Relaxed structures from a DFT study of AlF adsorbed on Ir(111)

They can include metastable forms and reference structures, such as a clean host or a free molecule. Learned potentials proposed many of the starting structures, and made any amorphous part.

A slab (AlFIr96), relaxed in rev-vdW-DF2 with the first 64 atoms held:
98
Lattice="10.9144 0 0 -5.4572 9.4522 0 0 0 27.5" pbc="T T F"
Ir 1.364 0.788 6
Ir 4.093 0.788 6
Ir 6.822 0.788 6
Ir 9.55 0.788 6
Ir 0 3.151 6
Ir 2.729 3.151 6
Ir 5.457 3.151 6
Ir 8.186 3.151 6
Ir -1.364 5.514 6
Ir 1.364 5.514 6
Ir 4.093 5.514 6
Ir 6.822 5.514 6
Ir -2.729 7.877 6
Ir 0 7.877 6
Ir 2.729 7.877 6
Ir 5.457 7.877 6
Ir 0 0 8.228
Ir 2.729 0 8.228
Ir 5.457 0 8.228
Ir 8.186 0 8.228
Ir -1.364 2.363 8.228
Ir 1.364 2.363 8.228
Ir 4.093 2.363 8.228
Ir 6.822 2.363 8.228
Ir -2.729 4.726 8.228
Ir 0 4.726 8.228
Ir 2.729 4.726 8.228
Ir 5.457 4.726 8.228
Ir -4.093 7.089 8.228
Ir -1.364 7.089 8.228
Ir 1.364 7.089 8.228
Ir 4.093 7.089 8.228
Ir 0 1.575 10.456
Ir 2.729 1.575 10.456
Ir 5.457 1.575 10.456
Ir 8.186 1.575 10.456
Ir -1.364 3.938 10.456
Ir 1.364 3.938 10.456
Ir 4.093 3.938 10.456
Ir 6.822 3.938 10.456
Ir -2.729 6.301 10.456
Ir 0 6.301 10.456
Ir 2.729 6.301 10.456
Ir 5.457 6.301 10.456
Ir -4.093 8.665 10.456
Ir -1.364 8.665 10.456
Ir 1.364 8.665 10.456
Ir 4.093 8.665 10.456
Ir 1.364 0.788 12.684
Ir 4.093 0.788 12.684
Ir 6.822 0.788 12.684
Ir 9.55 0.788 12.684
Ir 0 3.151 12.684
Ir 2.729 3.151 12.684
Ir 5.457 3.151 12.684
Ir 8.186 3.151 12.684
Ir -1.364 5.514 12.684
Ir 1.364 5.514 12.684
Ir 4.093 5.514 12.684
Ir 6.822 5.514 12.684
Ir -2.729 7.877 12.684
Ir 0 7.877 12.684
Ir 2.729 7.877 12.684
Ir 5.457 7.877 12.684
Ir -1.36 2.357 14.897
Ir 1.367 2.361 14.907
Ir 4.097 2.367 14.906
Ir 6.828 2.361 14.907
Ir -2.725 4.724 14.899
Ir 0.008 4.725 14.897
Ir 2.744 4.73 14.902
Ir 5.456 4.729 14.898
Ir -1.359 7.084 14.907
Ir 1.376 7.091 14.9
Ir 4.098 7.086 14.932
Ir 6.818 7.088 14.898
Ir -2.73 9.446 14.906
Ir 0.007 9.448 14.91
Ir 2.733 9.441 14.9
Ir 5.462 9.437 14.902
Ir 0.013 1.573 17.085
Ir 2.741 1.568 17.084
Ir 5.469 1.571 17.086
Ir 8.2 1.574 17.083
Ir -1.349 3.929 17.078
Ir 1.373 3.928 17.085
Ir 4.107 3.914 17.084
Ir 6.838 3.927 17.085
Ir -2.711 6.293 17.085
Ir 0.009 6.29 17.083
Ir 2.687 6.268 17.13
Ir 5.528 6.261 17.132
Ir -4.065 8.664 17.084
Ir -1.355 8.657 17.086
Ir 1.359 8.668 17.084
Ir 4.101 8.717 17.129
Al 4.114 7.077 19.016
F 4.112 7.078 20.668

A slab (AlFIr96), relaxed in rev-vdW-DF2 with the first 64 atoms held:
98
Lattice="10.9144 0 0 -5.4572 9.4522 0 0 0 27.5" pbc="T T F"
Ir 1.364 0.788 6
Ir 4.093 0.788 6
Ir 6.822 0.788 6
Ir 9.55 0.788 6
Ir 0 3.151 6
Ir 2.729 3.151 6
Ir 5.457 3.151 6
Ir 8.186 3.151 6
Ir -1.364 5.514 6
Ir 1.364 5.514 6
Ir 4.093 5.514 6
Ir 6.822 5.514 6
Ir -2.729 7.877 6
Ir 0 7.877 6
Ir 2.729 7.877 6
Ir 5.457 7.877 6
Ir 0 0 8.228
Ir 2.729 0 8.228
Ir 5.457 0 8.228
Ir 8.186 0 8.228
Ir -1.364 2.363 8.228
Ir 1.364 2.363 8.228
Ir 4.093 2.363 8.228
Ir 6.822 2.363 8.228
Ir -2.729 4.726 8.228
Ir 0 4.726 8.228
Ir 2.729 4.726 8.228
Ir 5.457 4.726 8.228
Ir -4.093 7.089 8.228
Ir -1.364 7.089 8.228
Ir 1.364 7.089 8.228
Ir 4.093 7.089 8.228
Ir 0 1.575 10.456
Ir 2.729 1.575 10.456
Ir 5.457 1.575 10.456
Ir 8.186 1.575 10.456
Ir -1.364 3.938 10.456
Ir 1.364 3.938 10.456
Ir 4.093 3.938 10.456
Ir 6.822 3.938 10.456
Ir -2.729 6.301 10.456
Ir 0 6.301 10.456
Ir 2.729 6.301 10.456
Ir 5.457 6.301 10.456
Ir -4.093 8.665 10.456
Ir -1.364 8.665 10.456
Ir 1.364 8.665 10.456
Ir 4.093 8.665 10.456
Ir 1.364 0.788 12.684
Ir 4.093 0.788 12.684
Ir 6.822 0.788 12.684
Ir 9.55 0.788 12.684
Ir 0 3.151 12.684
Ir 2.729 3.151 12.684
Ir 5.457 3.151 12.684
Ir 8.186 3.151 12.684
Ir -1.364 5.514 12.684
Ir 1.364 5.514 12.684
Ir 4.093 5.514 12.684
Ir 6.822 5.514 12.684
Ir -2.729 7.877 12.684
Ir 0 7.877 12.684
Ir 2.729 7.877 12.684
Ir 5.457 7.877 12.684
Ir -1.359 2.36 14.897
Ir 1.374 2.367 14.904
Ir 4.099 2.36 14.885
Ir 6.823 2.365 14.904
Ir 0.012 4.724 14.904
Ir 2.744 4.728 14.916
Ir 5.455 4.727 14.914
Ir 8.185 4.724 14.904
Ir -4.087 7.085 14.885
Ir -1.36 7.086 14.906
Ir 1.365 7.089 14.89
Ir 4.099 7.075 14.916
Ir 2.736 9.442 14.904
Ir 5.459 9.442 14.904
Ir -2.725 9.45 14.907
Ir 0.005 9.451 14.906
Ir 0.013 1.568 17.081
Ir 2.742 1.566 17.08
Ir 5.47 1.565 17.08
Ir 8.2 1.568 17.08
Ir -1.351 3.93 17.08
Ir 1.36 3.923 17.09
Ir 4.107 3.892 17.131
Ir 6.849 3.922 17.093
Ir -2.714 6.296 17.08
Ir 0.008 6.296 17.08
Ir 2.704 6.316 17.133
Ir 5.505 6.313 17.131
Ir -4.078 8.657 17.08
Ir -1.355 8.659 17.084
Ir 1.373 8.66 17.08
Ir 4.105 8.676 17.09
Al 4.103 5.509 19.046
F 4.104 5.507 20.698
